Relaxed structures from a DFT study of Sb on Si's site at the 90° Shockley partial in Si (Fd-3m)

They can include metastable forms and reference structures, such as a clean host or a free molecule. Learned potentials proposed many of the starting structures, and made any amorphous part.

The defect in the dipole's cell (SbSi575, charge +1), relaxed in r2SCAN:
576
Lattice="18.8433 -18.9121 -0.0004 21.0148 18.9121 -0.0003 0 0 15.3992" pbc="T T T"
Si 23.08 -12.993 0.044
Si 18.671 -12.2 0.041
Si 25.254 -12.163 0.035
Si 11.93 -9.844 0.035
Si 14.169 -9.045 0.001
Si 9.706 -5.785 0.049
Si 30.719 5.807 0.047
Si 26.255 9.062 0.001
Si 21.787 9.853 -0.002
Si 28.494 9.862 0.035
Si 15.173 12.168 0.035
Si 21.755 12.213 0.042
Si 17.346 13.002 0.046
Si 21.006 -16.151 0.106
Si 16.557 -15.345 0.097
Si 16.456 -12.986 0.051
Si 7.475 -6.652 0.055
Si 9.695 -3.37 0.07
Si 31.777 -2.874 0.13
Si 5.068 -2.747 0.113
Si 35.36 2.764 0.111
Si 8.646 2.894 0.128
Si 30.729 3.392 0.065
Si 4.339 3.567 0.104
Si 32.95 6.67 0.053
Si 23.97 13.001 0.052
Si 17.257 15.355 0.096
Si 23.872 15.36 0.098
Si 19.43 16.165 0.105
Si 37.949 -0.391 0.199
Si 2.481 0.404 0.2
Si 4.738 -0.392 0.265
Si 35.692 0.408 0.263
Si 31.338 -0.595 0.532
Si 9.09 0.617 0.534
Si 29.065 -0.559 1.403
Si 11.36 0.626 1.421
Si 28.541 -2.822 1.597
Si 15.744 -0.396 1.686
Si 22.413 -0.383 1.747
Si 18.006 0.396 1.747
Si 24.675 0.412 1.683
Si 30.761 -6.825 1.824
Si 26.365 -5.934 1.828
Si 26.374 -3.594 1.782
Si 13.148 -3.472 1.822
Si 19.897 -3.54 1.822
Si 15.448 -2.741 1.815
Si 22.132 -2.731 1.809
Si 18.286 2.745 1.81
Si 24.973 2.757 1.814
Si 11.777 2.907 1.781
Si 27.273 3.491 1.819
Si 13.992 3.591 1.798
Si 20.522 3.552 1.822
Si 14.056 5.928 1.838
Si 15.294 -9.835 1.931
Si 21.942 -9.846 1.915
Si 28.519 -9.808 1.857
Si 17.526 -9.053 1.917
Si 24.139 -9.042 1.902
Si 17.558 -6.69 1.873
Si 24.156 -6.698 1.86
Si 13.085 -5.852 1.879
Si 19.791 -5.899 1.863
Si 20.631 5.911 1.863
Si 27.338 5.871 1.878
Si 16.26 6.7 1.862
Si 22.863 6.704 1.873
Si 9.685 6.788 1.856
Si 16.285 9.044 1.904
Si 22.899 9.066 1.918
Si 11.912 9.774 1.851
Si 18.479 9.854 1.917
Si 25.13 9.851 1.931
Si 17.694 -16.14 2.03
Si 19.892 -15.348 2.023
Si 13.093 -13.009 1.984
Si 19.784 -12.993 1.973
Si 15.32 -12.205 1.97
Si 21.982 -12.2 1.963
Si 10.814 -9.021 1.961
Si 10.827 -6.617 1.962
Si 32.926 -5.984 1.973
Si 6.318 -5.884 1.985
Si 32.89 -3.648 2.021
Si 6.245 -3.512 2.024
Si 35.014 -2.751 2.031
Si 8.466 -2.648 2.031
Si 31.96 2.674 2.027
Si 5.436 2.767 2.039
Si 34.184 3.531 2.022
Si 7.566 3.656 2.04
Si 7.505 5.987 1.966
Si 29.597 6.635 1.961
Si 29.61 9.039 1.961
Si 18.445 12.208 1.964
Si 25.107 12.221 1.971
Si 20.642 13.005 1.974
Si 20.537 15.36 2.024
Si 22.733 16.154 2.031
Si 1.411 -0.399 2.118
Si 39.017 0.412 2.118
Si 34.628 -0.406 2.213
Si 5.805 0.421 2.214
Si 8.085 -0.312 2.393
Si 32.348 0.339 2.386
Si 12.374 -0.305 3.416
Si 28.042 0.324 3.418
Si 25.749 -0.387 3.586
Si 14.668 0.404 3.586
Sb 29.638 -3.763 3.705
Si 16.55 -3.538 3.746
Si 23.196 -3.529 3.739
Si 18.811 -2.749 3.742
Si 25.417 -2.728 3.716
Si 12.024 -2.646 3.739
Si 19.082 -0.398 3.678
Si 21.337 0.412 3.678
Si 14.999 2.746 3.715
Si 28.4 2.667 3.737
Si 21.609 2.763 3.742
Si 17.221 3.539 3.739
Si 23.87 3.553 3.745
Si 10.773 3.753 3.732
Si 18.637 -9.84 3.847
Si 25.209 -9.842 3.834
Si 27.407 -9.084 3.788
Si 20.852 -9.048 3.836
Si 27.382 -6.767 3.769
Si 14.197 -6.665 3.808
Si 20.882 -6.69 3.793
Si 29.641 -6.269 3.773
Si 16.452 -5.9 3.793
Si 23.097 -5.886 3.781
Si 17.326 5.895 3.782
Si 23.971 5.915 3.793
Si 10.78 6.057 3.77
Si 13 6.729 3.769
Si 19.539 6.7 3.793
Si 26.225 6.682 3.808
Si 13.008 9.048 3.789
Si 19.573 9.059 3.837
Si 15.202 9.827 3.835
Si 21.787 9.853 3.848
Si 16.556 -15.345 3.947
Si 16.456 -12.986 3.901
Si 23.076 -12.998 3.895
Si 18.671 -12.2 3.892
Si 25.249 -12.172 3.885
Si 11.93 -9.844 3.885
Si 14.169 -9.045 3.851
Si 7.475 -6.652 3.904
Si 9.706 -5.785 3.899
Si 9.695 -3.37 3.919
Si 30.732 3.388 3.919
Si 30.719 5.804 3.898
Si 32.951 6.67 3.904
Si 26.255 9.062 3.851
Si 28.494 9.862 3.885
Si 15.18 12.161 3.887
Si 21.755 12.213 3.893
Si 17.349 13.002 3.896
Si 23.97 13.001 3.901
Si 23.871 15.36 3.947
Si 21.004 -16.153 3.956
Si 31.944 -2.803 3.996
Si 5.067 -2.747 3.962
Si 37.948 -0.391 4.05
Si 2.48 0.403 4.05
Si 35.359 2.764 3.962
Si 8.646 2.894 3.978
Si 4.337 3.563 3.954
Si 17.249 15.354 3.956
Si 19.424 16.164 3.958
Si 4.738 -0.392 4.115
Si 35.691 0.408 4.116
Si 31.35 -0.564 4.393
Si 9.09 0.616 4.384
Si 29.07 -0.576 5.285
Si 11.36 0.626 5.271
Si 15.744 -0.396 5.536
Si 24.674 0.413 5.537
Si 22.412 -0.383 5.597
Si 18.006 0.396 5.597
Si 11.777 2.907 5.631
Si 13.992 3.591 5.649
Si 28.517 -9.809 5.715
Si 30.76 -6.826 5.743
Si 17.558 -6.69 5.723
Si 24.159 -6.695 5.712
Si 13.085 -5.852 5.729
Si 19.791 -5.899 5.713
Si 26.368 -5.929 5.698
Si 26.396 -3.588 5.659
Si 13.148 -3.472 5.672
Si 19.897 -3.54 5.671
Si 15.448 -2.741 5.665
Si 22.132 -2.731 5.66
Si 18.286 2.745 5.66
Si 24.973 2.757 5.664
Si 27.273 3.49 5.671
Si 20.522 3.552 5.671
Si 14.056 5.928 5.69
Si 20.631 5.911 5.713
Si 27.339 5.87 5.727
Si 16.26 6.7 5.712
Si 22.863 6.704 5.723
Si 9.685 6.788 5.708
Si 11.91 9.773 5.723
Si 13.093 -13.008 5.835
Si 19.785 -12.992 5.823
Si 15.32 -12.204 5.82
Si 21.982 -12.199 5.813
Si 15.294 -9.834 5.78
Si 21.944 -9.845 5.766
Si 17.526 -9.052 5.767
Si 10.814 -9.021 5.811
Si 24.14 -9.04 5.756
Si 10.827 -6.617 5.811
Si 32.929 -5.99 5.816
Si 6.318 -5.884 5.835
Si 28.577 -2.816 5.776
Si 7.505 5.986 5.817
Si 29.597 6.635 5.811
Si 16.285 9.044 5.757
Si 29.61 9.039 5.81
Si 22.898 9.066 5.767
Si 18.48 9.854 5.767
Si 25.13 9.851 5.78
Si 18.445 12.208 5.816
Si 25.107 12.221 5.82
Si 20.642 13.005 5.824
Si 17.694 -16.14 5.88
Si 19.892 -15.348 5.873
Si 32.891 -3.659 5.929
Si 6.245 -3.512 5.874
Si 35.012 -2.753 5.901
Si 8.466 -2.648 5.881
Si 31.962 2.676 5.885
Si 5.436 2.766 5.889
Si 34.185 3.533 5.875
Si 7.566 3.655 5.891
Si 20.538 15.36 5.875
Si 22.734 16.154 5.88
Si 1.411 -0.399 5.968
Si 39.018 0.413 5.968
Si 34.629 -0.405 6.068
Si 5.805 0.42 6.064
Si 8.085 -0.312 6.243
Si 32.354 0.344 6.26
Si 12.374 -0.305 7.266
Si 28.042 0.339 7.281
Si 25.749 -0.389 7.437
Si 14.668 0.404 7.436
Si 19.082 -0.398 7.528
Si 21.337 0.412 7.528
Si 27.42 -9.058 7.641
Si 20.881 -6.69 7.643
Si 27.42 -6.738 7.626
Si 29.636 -6.061 7.627
Si 16.452 -5.901 7.643
Si 23.095 -5.886 7.633
Si 29.667 -3.755 7.623
Si 16.55 -3.538 7.595
Si 23.187 -3.529 7.593
Si 18.811 -2.749 7.592
Si 25.404 -2.732 7.578
Si 12.024 -2.646 7.589
Si 14.999 2.746 7.565
Si 28.398 2.677 7.593
Si 21.609 2.763 7.592
Si 17.22 3.539 7.589
Si 23.869 3.553 7.595
Si 10.773 3.752 7.583
Si 17.326 5.895 7.633
Si 23.971 5.916 7.642
Si 10.78 6.057 7.622
Si 13.001 6.725 7.623
Si 19.539 6.7 7.643
Si 23.081 -12.993 7.745
Si 18.671 -12.2 7.742
Si 25.254 -12.162 7.735
Si 11.93 -9.844 7.735
Si 18.637 -9.841 7.697
Si 25.222 -9.829 7.685
Si 14.169 -9.045 7.701
Si 20.851 -9.048 7.686
Si 14.197 -6.665 7.658
Si 9.706 -5.785 7.748
Si 30.719 5.807 7.75
Si 26.225 6.682 7.657
Si 13.01 9.042 7.65
Si 19.573 9.059 7.687
Si 26.255 9.062 7.7
Si 15.202 9.83 7.687
Si 21.786 9.853 7.698
Si 28.494 9.862 7.734
Si 15.175 12.165 7.742
Si 21.755 12.213 7.743
Si 17.347 13.002 7.747
Si 21.006 -16.151 7.806
Si 16.557 -15.345 7.797
Si 16.456 -12.986 7.751
Si 7.475 -6.652 7.754
Si 9.695 -3.37 7.769
Si 31.785 -2.874 7.842
Si 5.068 -2.747 7.812
Si 35.361 2.763 7.813
Si 8.646 2.894 7.828
Si 30.73 3.392 7.773
Si 4.339 3.567 7.804
Si 32.951 6.67 7.754
Si 23.97 13.001 7.751
Si 17.258 15.355 7.815
Si 23.872 15.36 7.797
Si 19.43 16.165 7.811
Si 37.95 -0.39 7.901
Si 2.481 0.404 7.899
Si 4.738 -0.392 7.965
Si 35.694 0.408 7.969
Si 31.337 -0.596 8.238
Si 9.09 0.617 8.234
Si 29.066 -0.609 9.123
Si 11.36 0.626 9.121
Si 15.744 -0.397 9.385
Si 22.412 -0.383 9.447
Si 18.006 0.396 9.446
Si 24.674 0.412 9.387
Si 26.365 -5.924 9.542
Si 26.429 -3.586 9.499
Si 13.147 -3.472 9.521
Si 19.893 -3.54 9.522
Si 28.642 -2.89 9.495
Si 15.447 -2.741 9.514
Si 22.127 -2.731 9.513
Si 18.286 2.745 9.51
Si 24.972 2.758 9.514
Si 11.777 2.906 9.482
Si 27.271 3.496 9.524
Si 13.992 3.589 9.5
Si 20.521 3.553 9.521
Si 14.057 5.926 9.542
Si 15.294 -9.835 9.63
Si 21.945 -9.844 9.616
Si 28.52 -9.803 9.563
Si 17.525 -9.053 9.617
Si 24.141 -9.039 9.605
Si 30.743 -6.792 9.561
Si 17.557 -6.69 9.573
Si 24.16 -6.695 9.562
Si 13.084 -5.852 9.578
Si 19.79 -5.899 9.563
Si 20.631 5.911 9.563
Si 27.337 5.874 9.579
Si 16.26 6.701 9.563
Si 22.863 6.704 9.572
Si 9.685 6.793 9.558
Si 16.284 9.046 9.607
Si 22.899 9.067 9.617
Si 11.904 9.803 9.563
Si 18.479 9.854 9.617
Si 25.129 9.852 9.629
Si 17.695 -16.139 9.73
Si 19.892 -15.347 9.723
Si 13.092 -13.011 9.685
Si 19.785 -12.992 9.673
Si 15.319 -12.206 9.67
Si 21.983 -12.198 9.663
Si 10.814 -9.021 9.661
Si 10.827 -6.617 9.661
Si 32.919 -5.981 9.669
Si 6.318 -5.884 9.684
Si 32.867 -3.649 9.75
Si 6.246 -3.512 9.723
Si 34.994 -2.754 9.743
Si 8.466 -2.648 9.73
Si 31.961 2.667 9.732
Si 5.437 2.768 9.739
Si 34.183 3.529 9.724
Si 7.566 3.658 9.74
Si 7.506 5.989 9.666
Si 29.596 6.637 9.662
Si 29.61 9.041 9.661
Si 18.444 12.208 9.666
Si 25.107 12.222 9.67
Si 20.641 13.005 9.674
Si 20.54 15.36 9.727
Si 22.736 16.154 9.732
Si 1.412 -0.398 9.819
Si 39.019 0.413 9.819
Si 34.624 -0.407 9.916
Si 5.805 0.422 9.913
Si 8.085 -0.311 10.093
Si 32.344 0.33 10.097
Si 12.374 -0.306 11.116
Si 28.045 0.325 11.115
Si 25.752 -0.392 11.284
Si 14.669 0.402 11.286
Si 29.657 -3.748 11.426
Si 16.547 -3.538 11.445
Si 23.197 -3.529 11.437
Si 18.805 -2.748 11.441
Si 25.419 -2.736 11.413
Si 12.024 -2.646 11.439
Si 19.08 -0.398 11.378
Si 21.335 0.413 11.377
Si 15.001 2.744 11.415
Si 28.398 2.667 11.437
Si 21.608 2.764 11.442
Si 17.221 3.539 11.439
Si 23.868 3.554 11.444
Si 10.773 3.754 11.432
Si 18.637 -9.841 11.547
Si 25.224 -9.827 11.533
Si 27.42 -9.053 11.488
Si 20.852 -9.048 11.535
Si 14.197 -6.665 11.508
Si 20.881 -6.69 11.492
Si 27.424 -6.732 11.467
Si 29.642 -6.054 11.47
Si 16.451 -5.901 11.493
Si 23.095 -5.885 11.481
Si 17.327 5.895 11.482
Si 23.97 5.917 11.492
Si 10.78 6.059 11.47
Si 12.999 6.735 11.468
Si 19.54 6.7 11.493
Si 26.223 6.687 11.506
Si 13.004 9.056 11.489
Si 19.573 9.058 11.536
Si 15.2 9.834 11.536
Si 21.787 9.853 11.547
Si 16.557 -15.345 11.647
Si 16.456 -12.986 11.601
Si 23.082 -12.992 11.594
Si 18.671 -12.2 11.591
Si 25.254 -12.16 11.585
Si 11.93 -9.844 11.584
Si 14.169 -9.045 11.551
Si 7.475 -6.651 11.604
Si 9.706 -5.785 11.598
Si 9.695 -3.369 11.619
Si 30.728 3.389 11.618
Si 30.718 5.805 11.598
Si 32.95 6.67 11.603
Si 26.254 9.065 11.55
Si 28.494 9.863 11.584
Si 15.172 12.168 11.588
Si 21.756 12.212 11.593
Si 17.344 13.003 11.597
Si 23.97 13.001 11.601
Si 23.874 15.36 11.647
Si 21.007 -16.151 11.656
Si 31.779 -2.881 11.682
Si 5.069 -2.746 11.662
Si 37.947 -0.391 11.75
Si 2.482 0.405 11.749
Si 35.36 2.763 11.662
Si 8.647 2.895 11.678
Si 4.34 3.568 11.653
Si 17.247 15.356 11.656
Si 19.423 16.165 11.658
Si 4.739 -0.391 11.815
Si 35.69 0.407 11.816
Si 31.336 -0.602 12.084
Si 9.09 0.618 12.083
Si 29.065 -0.608 12.965
Si 11.36 0.626 12.971
Si 15.744 -0.397 13.236
Si 24.673 0.413 13.231
Si 26.428 -3.587 13.343
Si 28.641 -2.892 13.305
Si 22.411 -0.382 13.295
Si 18.006 0.396 13.297
Si 11.777 2.907 13.33
Si 13.992 3.589 13.346
Si 28.52 -9.803 13.409
Si 30.742 -6.793 13.404
Si 17.557 -6.691 13.423
Si 24.16 -6.695 13.409
Si 13.085 -5.852 13.428
Si 19.789 -5.899 13.412
Si 26.365 -5.925 13.383
Si 13.147 -3.472 13.372
Si 19.891 -3.54 13.368
Si 15.447 -2.741 13.365
Si 22.123 -2.731 13.352
Si 18.286 2.745 13.36
Si 24.972 2.758 13.362
Si 27.27 3.499 13.364
Si 20.522 3.552 13.371
Si 14.057 5.926 13.385
Si 20.631 5.911 13.413
Si 27.337 5.876 13.425
Si 16.26 6.702 13.411
Si 22.863 6.704 13.423
Si 9.685 6.793 13.406
Si 11.904 9.802 13.41
Si 13.092 -13.011 13.534
Si 19.785 -12.992 13.522
Si 15.319 -12.206 13.52
Si 21.983 -12.199 13.512
Si 15.293 -9.835 13.48
Si 21.944 -9.845 13.465
Si 17.525 -9.053 13.466
Si 10.815 -9.021 13.51
Si 24.14 -9.039 13.453
Si 10.827 -6.617 13.511
Si 32.917 -5.98 13.518
Si 6.319 -5.884 13.535
Si 7.506 5.989 13.515
Si 29.596 6.637 13.51
Si 16.284 9.046 13.454
Si 29.61 9.041 13.51
Si 22.899 9.067 13.467
Si 18.48 9.854 13.466
Si 25.13 9.852 13.481
Si 18.444 12.208 13.513
Si 25.107 12.222 13.52
Si 20.641 13.005 13.523
Si 17.695 -16.139 13.579
Si 19.892 -15.347 13.573
Si 32.862 -3.648 13.593
Si 6.245 -3.512 13.574
Si 34.991 -2.754 13.59
Si 8.466 -2.648 13.581
Si 31.96 2.668 13.578
Si 5.437 2.768 13.589
Si 34.182 3.53 13.572
Si 7.566 3.658 13.59
Si 20.541 15.36 13.572
Si 22.736 16.154 13.579
Si 1.412 -0.398 13.667
Si 39.018 0.413 13.667
Si 34.623 -0.407 13.764
Si 5.805 0.422 13.763
Si 8.085 -0.311 13.943
Si 32.344 0.332 13.939
Si 28.038 0.344 14.944
Si 12.374 -0.305 14.966
Si 25.749 -0.388 15.131
Si 14.668 0.404 15.136
Si 29.665 -3.757 15.228
Si 25.395 -2.732 15.243
Si 19.082 -0.398 15.228
Si 21.337 0.412 15.227
Si 27.42 -9.059 15.335
Si 20.88 -6.691 15.341
Si 27.419 -6.739 15.309
Si 29.636 -6.062 15.313
Si 16.452 -5.901 15.343
Si 23.094 -5.887 15.328
Si 16.55 -3.538 15.296
Si 23.181 -3.53 15.279
Si 18.811 -2.749 15.292
Si 12.024 -2.646 15.289
Si 14.999 2.746 15.264
Si 28.396 2.679 15.279
Si 21.609 2.763 15.292
Si 17.221 3.539 15.288
Si 23.869 3.553 15.294
Si 10.773 3.752 15.281
Si 17.326 5.895 15.331
Si 23.971 5.916 15.343
Si 10.78 6.057 15.318
Si 13.002 6.725 15.314
Si 19.539 6.7 15.343
Si 13.011 9.042 15.327
Si 18.636 -9.841 15.396
Si 25.222 -9.829 15.382
Si 20.851 -9.049 15.384
Si 14.197 -6.665 15.358
Si 26.224 6.682 15.357
Si 19.573 9.059 15.386
Si 15.201 9.832 15.385
